Relaxed structures from a DFT study of these cases:
- (cyclopentadienyl)trimethoxohafnium adsorbed on a full inhibitor layer of butanethiol (bound by BuSH → C4H9S* + ½ H2; 5.7 per nm²) on bare Ru(0001)
- the reaction HfCp(OMe)3 → C8H13HfO3* + H* (by C-H scission; HfCp(OMe)3 = (cyclopentadienyl)trimethoxohafnium) at a full inhibitor layer of butanethiol (bound by BuSH → C4H9S* + ½ H2; 5.7 per nm²) on bare Ru(0001)
- the reaction [C4H9S]* + HfCp(OMe)3 → OMe* + [C4H9S]Hf(C5H5)(OMe)2 (HfCp(OMe)3 = (cyclopentadienyl)trimethoxohafnium) at a full inhibitor layer of butanethiol (bound by BuSH → C4H9S* + ½ H2; 5.7 per nm²) on bare Ru(0001)
- the reaction HfCp(OMe)3 → Hf(C5H5)(OMe)2* + OMe* (HfCp(OMe)3 = (cyclopentadienyl)trimethoxohafnium) at a full inhibitor layer of butanethiol (bound by BuSH → C4H9S* + ½ H2; 5.7 per nm²) on bare Ru(0001)
- (cyclopentadienyl)trimethoxohafnium adsorbed on a full inhibitor layer of butanethiol (bound by BuSH → C4H9S* + ½ H2; 5.7 per nm²), less one molecule per cell, on bare Ru(0001)
- the reaction HfCp(OMe)3 → C8H13HfO3* + H* (by C-H scission; HfCp(OMe)3 = (cyclopentadienyl)trimethoxohafnium) at a full inhibitor layer of butanethiol (bound by BuSH → C4H9S* + ½ H2; 5.7 per nm²), less one molecule per cell, on bare Ru(0001)
- the reaction [C4H9S]* + HfCp(OMe)3 → OMe* + [C4H9S]Hf(C5H5)(OMe)2 (HfCp(OMe)3 = (cyclopentadienyl)trimethoxohafnium) at a full inhibitor layer of butanethiol (bound by BuSH → C4H9S* + ½ H2; 5.7 per nm²), less one molecule per cell, on bare Ru(0001)
- the reaction HfCp(OMe)3 → Hf(C5H5)(OMe)2* + OMe* (HfCp(OMe)3 = (cyclopentadienyl)trimethoxohafnium) at a full inhibitor layer of butanethiol (bound by BuSH → C4H9S* + ½ H2; 5.7 per nm²), less one molecule per cell, on bare Ru(0001)

They can include metastable forms and reference structures, such as a clean host or a free molecule. Learned potentials proposed many of the starting structures, and made any amorphous part.

A slab (C40H86HfO3Ru100S8), relaxed in r2SCAN+rVV10 with the first 50 atoms held:
238
Lattice="13.485 0 0 -6.7425 11.6784 0 0 0 32.5" pbc="T T F"
Ru 0 1.557 6
Ru 2.697 1.557 6
Ru 5.394 1.557 6
Ru 8.091 1.557 6
Ru 10.788 1.557 6
Ru -1.349 3.893 6
Ru 1.348 3.893 6
Ru 4.045 3.893 6
Ru 6.742 3.893 6
Ru 9.439 3.893 6
Ru -2.697 6.229 6
Ru 0 6.229 6
Ru 2.697 6.229 6
Ru 5.394 6.229 6
Ru 8.091 6.229 6
Ru -4.046 8.564 6
Ru -1.349 8.564 6
Ru 1.348 8.564 6
Ru 4.045 8.564 6
Ru 6.742 8.564 6
Ru -5.394 10.9 6
Ru -2.697 10.9 6
Ru 0 10.9 6
Ru 2.697 10.9 6
Ru 5.394 10.9 6
Ru 1.348 0.779 8.126
Ru 4.045 0.779 8.126
Ru 6.742 0.779 8.126
Ru 9.439 0.779 8.126
Ru 12.136 0.779 8.126
Ru 0 3.114 8.126
Ru 2.697 3.114 8.126
Ru 5.394 3.114 8.126
Ru 8.091 3.114 8.126
Ru 10.788 3.114 8.126
Ru -1.349 5.45 8.126
Ru 1.348 5.45 8.126
Ru 4.045 5.45 8.126
Ru 6.742 5.45 8.126
Ru 9.439 5.45 8.126
Ru -2.697 7.786 8.126
Ru 0 7.786 8.126
Ru 2.697 7.786 8.126
Ru 5.394 7.786 8.126
Ru 8.091 7.786 8.126
Ru -4.046 10.121 8.126
Ru -1.349 10.121 8.126
Ru 1.348 10.121 8.126
Ru 4.045 10.121 8.126
Ru 6.742 10.121 8.126
Ru 5.388 1.557 10.239
Ru 10.79 1.558 10.229
Ru -1.36 3.889 10.244
Ru 6.735 3.897 10.25
Ru 9.439 3.897 10.245
Ru -2.702 6.24 10.221
Ru -0.002 6.225 10.232
Ru 5.398 6.233 10.248
Ru 8.092 6.231 10.249
Ru -4.047 8.572 10.228
Ru -1.351 8.554 10.246
Ru 4.052 8.562 10.236
Ru 0.006 10.904 10.245
Ru 2.702 10.91 10.243
Ru 5.397 10.898 10.247
Ru 0.012 1.549 10.256
Ru 2.682 1.564 10.261
Ru 8.098 1.553 10.251
Ru 1.359 3.891 10.26
Ru 4.038 3.891 10.262
Ru 2.701 6.231 10.271
Ru 1.358 8.557 10.259
Ru 6.739 8.564 10.258
Ru -5.389 10.91 10.263
Ru -2.707 10.901 10.261
Ru 1.346 0.775 12.312
Ru 4.011 0.766 12.324
Ru 6.785 0.769 12.305
Ru 9.427 0.751 12.328
Ru 12.179 0.753 12.333
Ru -0.006 3.116 12.325
Ru 5.41 3.102 12.318
Ru 10.793 3.106 12.305
Ru 8.081 3.16 12.311
Ru -1.337 5.441 12.279
Ru 4.046 5.419 12.333
Ru 9.429 5.426 12.316
Ru 1.305 5.484 12.32
Ru 6.744 5.467 12.281
Ru -2.696 7.761 12.307
Ru -0.001 7.807 12.323
Ru 2.699 7.771 12.338
Ru 5.426 7.77 12.345
Ru 8.071 7.776 12.32
Ru -1.354 10.117 12.3
Ru 1.332 10.117 12.317
Ru 4.053 10.111 12.304
Ru 6.744 10.166 12.291
Ru 2.692 3.138 12.373
Ru -4.059 10.162 12.352
S 5.419 1.458 13.99
S 10.84 1.558 14.01
S -4.035 8.532 14
S -0.106 4.676 14.125
S 4.112 8.617 14.053
S 0.06 9.305 14.093
S 3.625 4.238 14.312
S 8.646 4.383 14.272
H 7.39 6.345 14.986
H 6.337 10.081 15.04
H 2.236 6.017 15.227
H -1.558 6.226 15.233
H 6.461 4.864 15.27
H -2.154 4.569 15.374
C 7.453 5.316 15.355
C -1.269 5.202 15.488
C 2.683 5.11 15.636
H 1.506 8.163 15.587
C 11.446 1.571 15.745
H -1.196 2.267 15.72
C 5.091 1.264 15.779
C -3.964 8.319 15.825
H 6.496 8.514 15.802
C 0.622 8.782 15.77
C 4.506 9.239 15.764
H 11.839 0.567 15.903
H 4.046 1.562 15.895
H 1.878 4.431 15.925
C 5.995 9.483 15.899
H 3.912 10.15 15.884
H 5.175 0.191 15.971
H -3.479 7.352 15.98
H -0.172 8.149 16.179
H 8.486 8.246 16.159
H -2.206 9.499 16.194
H 1.679 10.598 16.18
H -3.709 10.4 16.254
H 5.874 3.15 16.389
H 7.055 1.85 16.452
H 4.334 6.161 16.519
H 4.145 8.479 16.462
C -3.246 9.446 16.535
H 0.812 2.167 16.6
H 10.043 2.96 16.592
H 9.545 1.283 16.702
C 6.005 2.096 16.653
H 9.059 5.569 16.749
C 0.934 9.959 16.67
C 10.415 1.948 16.786
C 8.008 5.258 16.771
C 3.588 5.413 16.817
H 0.039 10.58 16.797
H 1.906 0.82 16.935
C -0.645 5.113 16.863
H 0.221 5.777 16.913
H -0.271 4.099 17.052
H 8.011 4.22 17.119
H 4.155 4.514 17.095
H 6.148 11.249 17.134
C 6.412 10.19 17.194
C 1.573 1.8 17.297
H 2.426 2.492 17.255
H 7.506 10.176 17.25
H 7.184 7.151 17.358
H -2.039 6.493 17.73
H 2.116 6.708 17.695
C 7.253 6.136 17.761
H -2.493 4.814 17.925
H 6.221 5.786 17.853
H 2.315 8.855 17.892
C -1.638 5.498 17.953
C 2.787 5.906 18.021
C -3.311 9.256 18.049
C 1.441 9.5 18.034
C 5.673 1.882 18.128
H 4.583 1.92 18.248
C 11.013 1.853 18.19
H 11.923 2.459 18.248
H -2.815 8.318 18.323
H -4.36 9.141 18.349
H 11.341 0.823 18.374
H 5.966 0.868 18.416
H 2.13 5.097 18.366
H 0.676 8.875 18.514
C 5.825 9.619 18.478
H 4.733 9.673 18.475
H 2.608 11.259 18.481
O 1.064 1.711 18.593
H 6.103 8.572 18.619
H -1.622 10.503 18.568
H -3.17 11.353 18.557
H 5.95 3.901 18.85
H 4.271 7.251 18.843
C -2.683 10.408 18.814
H 7.407 2.919 18.895
C 1.819 10.659 18.94
C 6.329 2.896 19.048
C 7.919 6.178 19.13
H 8.939 6.566 19.05
H 0.966 11.319 19.12
H 9.112 1.708 19.217
H 9.786 3.337 19.191
C 3.652 6.412 19.166
C 10.041 2.277 19.279
C -1.01 5.49 19.339
H 6.18 10.184 19.342
H -0.171 6.19 19.389
H 3.425 3.418 19.482
H 4.324 5.635 19.54
H -0.631 4.493 19.586
H 7.979 5.181 19.572
H 7.371 6.819 19.826
H -2.767 10.267 19.893
H 2.187 10.316 19.91
H 3.043 6.753 20.008
H 6.144 2.674 20.101
H -1.731 5.773 20.11
H 10.471 2.11 20.266
C 3.139 3.021 20.444
H 4.206 1.065 20.514
Hf 1.102 1.571 20.515
H -5.216 9.402 20.558
O -5.751 11.358 20.875
C 3.545 1.777 20.984
O -0.586 2.324 21.111
H 1.756 4.58 21.225
C 2.258 3.633 21.363
C -5.393 10.111 21.376
H 11.385 3.625 21.591
C -1.233 3.135 22.044
H 7.295 9.705 22.009
H -4.476 10.17 21.978
C 2.926 1.63 22.25
H -0.567 3.923 22.422
C 2.129 2.771 22.482
H 3.023 0.779 22.907
H 11.901 2.543 22.898
H 1.51 2.946 23.349

A slab (C32H72Ru100S8), relaxed in r2SCAN+rVV10 with the first 50 atoms held:
212
Lattice="13.485 0 0 -6.7425 11.6784 0 0 0 27.5" pbc="T T F"
Ru 0 1.557 6
Ru 2.697 1.557 6
Ru 5.394 1.557 6
Ru 8.091 1.557 6
Ru 10.788 1.557 6
Ru -1.349 3.893 6
Ru 1.348 3.893 6
Ru 4.045 3.893 6
Ru 6.742 3.893 6
Ru 9.439 3.893 6
Ru -2.697 6.229 6
Ru 0 6.229 6
Ru 2.697 6.229 6
Ru 5.394 6.229 6
Ru 8.091 6.229 6
Ru -4.046 8.564 6
Ru -1.349 8.564 6
Ru 1.348 8.564 6
Ru 4.045 8.564 6
Ru 6.742 8.564 6
Ru -5.394 10.9 6
Ru -2.697 10.9 6
Ru 0 10.9 6
Ru 2.697 10.9 6
Ru 5.394 10.9 6
Ru 1.348 0.779 8.126
Ru 4.045 0.779 8.126
Ru 6.742 0.779 8.126
Ru 9.439 0.779 8.126
Ru 12.136 0.779 8.126
Ru 0 3.114 8.126
Ru 2.697 3.114 8.126
Ru 5.394 3.114 8.126
Ru 8.091 3.114 8.126
Ru 10.788 3.114 8.126
Ru -1.349 5.45 8.126
Ru 1.348 5.45 8.126
Ru 4.045 5.45 8.126
Ru 6.742 5.45 8.126
Ru 9.439 5.45 8.126
Ru -2.697 7.786 8.126
Ru 0 7.786 8.126
Ru 2.697 7.786 8.126
Ru 5.394 7.786 8.126
Ru 8.091 7.786 8.126
Ru -4.046 10.121 8.126
Ru -1.349 10.121 8.126
Ru 1.348 10.121 8.126
Ru 4.045 10.121 8.126
Ru 6.742 10.121 8.126
Ru 8.096 1.549 10.223
Ru 10.792 1.553 10.232
Ru 4.041 3.889 10.243
Ru -2.695 6.235 10.241
Ru -0.005 6.217 10.228
Ru 5.4 6.24 10.234
Ru 8.09 6.239 10.246
Ru -4.044 8.569 10.237
Ru -1.347 8.557 10.248
Ru 4.055 8.568 10.233
Ru 6.744 8.561 10.24
Ru 2.698 10.909 10.24
Ru 0.013 1.544 10.259
Ru 2.683 1.547 10.251
Ru 5.391 1.556 10.262
Ru -1.354 3.883 10.256
Ru 1.358 3.884 10.253
Ru 6.736 3.89 10.252
Ru 9.448 3.886 10.251
Ru 2.693 6.235 10.261
Ru 1.358 8.56 10.253
Ru -5.385 10.909 10.265
Ru -2.695 10.9 10.276
Ru 0.011 10.911 10.256
Ru 5.398 10.906 10.26
Ru 1.347 0.776 12.312
Ru 4.05 0.755 12.348
Ru 6.758 0.787 12.332
Ru 9.438 0.772 12.303
Ru 0.009 3.117 12.327
Ru 2.698 3.108 12.326
Ru 5.393 3.125 12.319
Ru 10.781 3.11 12.327
Ru 8.081 3.152 12.287
Ru -1.324 5.436 12.307
Ru 9.468 5.414 12.311
Ru 1.331 5.48 12.314
Ru 4.044 5.452 12.289
Ru 6.759 5.457 12.315
Ru -2.677 7.761 12.317
Ru 0.011 7.803 12.297
Ru 2.712 7.773 12.327
Ru 5.435 7.777 12.321
Ru 8.089 7.806 12.314
Ru -1.333 10.115 12.297
Ru 1.342 10.106 12.332
Ru 4.054 10.123 12.31
Ru 6.758 10.155 12.285
Ru 12.18 0.745 12.36
Ru -4.057 10.157 12.353
S -4.035 8.514 14.027
S 4.16 8.606 14.04
S 10.76 1.461 14.071
S 3.862 4.054 14.097
S -0.09 4.63 14.121
S 8.047 4.661 14.105
S 5.433 1.043 14.233
S 0.183 9.152 14.158
H 1.844 7.842 15.29
H 8.301 2.762 15.544
H -2 4.118 15.459
H 3.644 11.292 15.502
H 9.024 0.733 15.558
C 10.113 0.663 15.62
H 6.668 3.445 15.609
C -1.142 4.77 15.649
H 2.718 5.492 15.636
H 0.202 7.285 15.647
C 0.843 8.168 15.587
H -1.803 10.747 15.565
C 7.733 3.687 15.65
C 3.077 4.462 15.723
H -1.497 5.805 15.671
H 8.997 6.906 15.676
H 5.992 7.181 15.714
H 5.475 9.676 15.711
H -0.122 11.279 15.715
C -1.159 11.616 15.709
H 2.212 3.8 15.791
C -4.39 7.993 15.756
C 4.719 8.888 15.789
H 8.117 8.415 15.993
H 3.851 9.276 16.33
C 5.272 7.625 16.413
H -2.34 8.113 16.387
H 4.46 6.899 16.521
H 4.923 4.881 16.748
H -0.044 3.35 16.824
C -3.332 8.391 16.767
H 1.455 9.851 16.777
C 10.66 1.276 16.889
H 11.756 1.267 16.867
H 10.356 2.328 16.947
H 4.356 3.233 16.924
C 4.023 4.273 16.892
C -0.378 4.392 16.901
C 8.122 4.454 16.895
H 9.197 4.675 16.864
H 7.607 5.421 16.909
C 0.842 8.946 16.884
H -3.326 9.479 16.891
C 5.252 0.714 16.971
H 4.189 0.985 16.968
H 5.817 1.652 16.971
H 0.528 5.004 16.974
H -0.172 9.284 17.111
H 6.695 8.651 17.658
H 2.382 7.765 17.794
C 5.935 7.87 17.77
H -3.599 6.618 17.938
C 1.371 8.105 18.041
H 9.062 0.495 18.101
C 10.158 0.526 18.12
H 8.261 2.692 18.127
H -2.112 3.96 18.103
H 2.92 5.646 18.126
H 6.477 6.963 18.06
H 0.761 7.198 18.136
C -3.588 7.699 18.106
H 3.746 11.161 18.053
H 6.711 3.504 18.203
C 7.79 3.682 18.169
C -1.212 4.582 18.164
C 3.347 4.64 18.211
H -1.557 5.62 18.209
H -1.689 10.659 18.23
H -0.089 11.362 18.229
C -1.154 11.614 18.238
H 2.496 3.969 18.373
H -4.591 7.955 18.463
H 4.442 9.181 18.663
H -1.544 7.863 18.813
C 4.978 8.258 18.89
H 4.234 7.477 19.059
C -2.56 8.04 19.175
H 5.142 5.248 19.265
H 1.992 9.768 19.286
C 10.638 1.136 19.429
H -0.059 3.22 19.397
C -0.437 4.245 19.431
C 8.233 4.412 19.43
C 4.287 4.582 19.406
H 9.314 4.576 19.43
C 1.388 8.859 19.363
C 5.262 0.7 19.512
H 4.208 0.993 19.539
H 11.729 1.153 19.475
H 10.288 2.167 19.533
H 7.756 5.394 19.503
H -2.625 9.089 19.472
H 5.862 1.611 19.581
H 4.675 3.573 19.553
H 0.423 4.909 19.55
H 0.379 9.16 19.656
H 5.514 8.411 19.829
H -2.704 7.432 20.072
H 1.804 8.25 20.168
H 10.274 0.573 20.291
H 7.978 3.85 20.331
H -1.062 4.341 20.322
H 3.782 4.881 20.328
H 5.466 0.103 20.403

A slab (C40H86HfO3Ru100S8), relaxed in r2SCAN+rVV10 with the first 50 atoms held:
238
Lattice="13.485 0 0 -6.7425 11.6784 0 0 0 32.5" pbc="T T F"
Ru 0 1.557 6
Ru 2.697 1.557 6
Ru 5.394 1.557 6
Ru 8.091 1.557 6
Ru 10.788 1.557 6
Ru -1.349 3.893 6
Ru 1.348 3.893 6
Ru 4.045 3.893 6
Ru 6.742 3.893 6
Ru 9.439 3.893 6
Ru -2.697 6.229 6
Ru 0 6.229 6
Ru 2.697 6.229 6
Ru 5.394 6.229 6
Ru 8.091 6.229 6
Ru -4.046 8.564 6
Ru -1.349 8.564 6
Ru 1.348 8.564 6
Ru 4.045 8.564 6
Ru 6.742 8.564 6
Ru -5.394 10.9 6
Ru -2.697 10.9 6
Ru 0 10.9 6
Ru 2.697 10.9 6
Ru 5.394 10.9 6
Ru 1.348 0.779 8.126
Ru 4.045 0.779 8.126
Ru 6.742 0.779 8.126
Ru 9.439 0.779 8.126
Ru 12.136 0.779 8.126
Ru 0 3.114 8.126
Ru 2.697 3.114 8.126
Ru 5.394 3.114 8.126
Ru 8.091 3.114 8.126
Ru 10.788 3.114 8.126
Ru -1.349 5.45 8.126
Ru 1.348 5.45 8.126
Ru 4.045 5.45 8.126
Ru 6.742 5.45 8.126
Ru 9.439 5.45 8.126
Ru -2.697 7.786 8.126
Ru 0 7.786 8.126
Ru 2.697 7.786 8.126
Ru 5.394 7.786 8.126
Ru 8.091 7.786 8.126
Ru -4.046 10.121 8.126
Ru -1.349 10.121 8.126
Ru 1.348 10.121 8.126
Ru 4.045 10.121 8.126
Ru 6.742 10.121 8.126
Ru 0.011 1.556 10.247
Ru 5.385 1.556 10.234
Ru 8.093 1.554 10.218
Ru 10.784 1.563 10.232
Ru -1.355 3.894 10.246
Ru -2.705 6.237 10.227
Ru -0.007 6.223 10.226
Ru 5.399 6.235 10.248
Ru 8.088 6.228 10.249
Ru -4.048 8.572 10.223
Ru -1.349 8.557 10.236
Ru 1.354 8.559 10.245
Ru 4.055 8.562 10.23
Ru 6.739 8.569 10.243
Ru 0.004 10.907 10.241
Ru 2.697 10.906 10.224
Ru 2.68 1.554 10.294
Ru 1.358 3.884 10.256
Ru 4.037 3.884 10.264
Ru 6.734 3.893 10.255
Ru 9.444 3.898 10.254
Ru 2.697 6.23 10.266
Ru -5.396 10.888 10.287
Ru -2.703 10.907 10.288
Ru 5.405 10.891 10.252
Ru 1.329 0.792 12.339
Ru 6.774 0.79 12.286
Ru 9.431 0.769 12.289
Ru 12.136 0.779 12.285
Ru 0.002 3.148 12.33
Ru 5.412 3.121 12.316
Ru 8.087 3.147 12.301
Ru 10.786 3.105 12.317
Ru 4.046 5.436 12.323
Ru 9.413 5.434 12.334
Ru -1.346 5.453 12.296
Ru 1.335 5.479 12.3
Ru 6.746 5.475 12.283
Ru -2.689 7.755 12.298
Ru 0.003 7.817 12.298
Ru 2.696 7.772 12.32
Ru 5.423 7.779 12.34
Ru 8.069 7.772 12.318
Ru -1.334 10.103 12.299
Ru 1.343 10.124 12.308
Ru 4.041 10.125 12.295
Ru 4.071 0.783 12.387
Ru 2.695 3.154 12.364
Ru -4.035 10.121 12.383
Ru 6.742 10.172 12.393
H 2.757 0.002 13.37
S -4.035 8.435 14.001
S 4.063 8.593 14.005
S 5.542 1.358 14.117
S 10.727 1.499 14.057
S -0.23 4.648 14.135
S 0.121 9.281 14.106
H 0.543 0.263 14.34
S 3.651 4.212 14.27
S 8.686 4.269 14.287
C 6.842 10.912 14.436
H 5.795 11.081 14.727
H 7.046 5.833 15.214
H 6.526 4.145 15.35
H -2.292 4.4 15.326
H 1.608 7.841 15.26
H 2.984 0.863 15.438
H 8.78 1.343 15.409
H 0.671 2.143 15.479
C 7.374 4.826 15.477
H 6.318 7.888 15.527
O 7.519 10.239 15.496
H -0.015 11.519 15.513
C 9.818 1.072 15.622
C -1.251 4.314 15.646
H 1.709 4.601 15.627
H 2.778 6.012 15.635
C 0.69 8.337 15.585
C 5.83 0.432 15.696
C 2.746 4.922 15.721
H -3.716 6.836 15.675
H -0.064 7.567 15.744
C -4.004 7.889 15.745
H 3.148 11.662 15.7
C 4.386 8.696 15.818
H -1.755 11.422 15.81
H -1.054 3.272 15.893
H 5.128 6.697 16.036
H 4.679 9.728 16.023
H 8.455 7.968 16.108
C 5.477 7.722 16.208
H -2.051 8.682 16.158
C 2.441 1.123 16.337
H 3.436 8.496 16.315
C 1.2 1.801 16.36
H -1.225 6.247 16.58
C -3.049 8.68 16.61
H -3.372 9.728 16.648
H 1.657 9.96 16.609
H 6.829 2.037 16.698
H 10.329 2.861 16.658
C 10.36 1.786 16.839
C -0.925 5.221 16.816
C 0.885 9.205 16.807
C 5.995 1.352 16.887
H 3.461 3.323 16.944
C 7.951 4.757 16.89
H 11.401 1.497 17.001
H 5.106 1.977 17.005
H 8.572 3.859 16.979
C 3.386 4.412 16.999
H 0.156 5.245 16.985
H 8.627 5.605 17.048
H -0.035 9.756 17.014
H 4.41 4.785 17.064
Hf -5.965 11.147 17.242
C 5.931 7.916 17.649
C 2.805 0.844 17.675
C 0.802 1.941 17.712
H 6.129 5.478 17.762
H 6.847 7.344 17.819
H 2.15 7.765 17.766
H 6.21 8.958 17.783
H 8.511 1.776 17.911
O 5.656 11.217 17.877
H 3.681 0.305 17.998
H 6.379 3.776 17.986
C 6.893 4.74 17.989
H -2.704 4.963 18.007
H -2.586 7.085 17.957
C -3.01 8.087 18.014
C 1.27 8.364 18.018
H 7.221 0.055 18.088
C 9.54 1.451 18.078
H -0.112 2.392 18.065
C -1.632 4.754 18.089
H 9.499 0.363 18.188
C 6.248 0.546 18.161
H -1.561 3.667 18.151
H 1.622 4.323 18.206
H 0.475 7.64 18.221
H -1.219 11.407 18.214
C 2.612 4.779 18.262
H 2.448 5.859 18.306
H -4.036 7.965 18.369
C 1.796 1.354 18.527
H 4.447 6.584 18.505
O -5.322 9.949 18.613
C 4.881 7.565 18.693
H 4.067 8.291 18.689
H -1.192 9.067 18.657
C -2.218 8.93 18.998
H -2.669 9.919 19.106
H 2.371 9.898 19.077
C 5.278 11.054 19.223
H 9.963 3.178 19.315
C 1.561 9.189 19.264
H 4.204 11.209 19.339
C 6.175 1.362 19.444
C 10.056 2.093 19.359
C 7.466 5.023 19.37
C -1.072 5.352 19.373
H 7.947 6.006 19.399
H -1.11 6.442 19.367
H 5.205 1.856 19.538
H 11.11 1.864 19.526
H 6.94 2.14 19.471
H 3.405 3.222 19.53
C 3.307 4.308 19.532
H -0.027 5.063 19.513
H 1.773 1.274 19.605
H 8.22 4.284 19.649
H 4.311 4.728 19.62
H 0.687 9.766 19.577
H 5.513 10.047 19.583
H 5.303 7.554 19.701
H 12.533 0.093 19.88
C -5.361 9.526 19.943
H -2.176 8.47 19.989
H 6.689 5.006 20.138
H 1.861 8.554 20.101
H 7.442 8.673 20.051
H 9.496 1.743 20.23
H -1.635 5.007 20.244
H 6.318 0.728 20.322
H -4.372 9.21 20.282
H 2.746 4.593 20.426
H -5.71 10.324 20.609
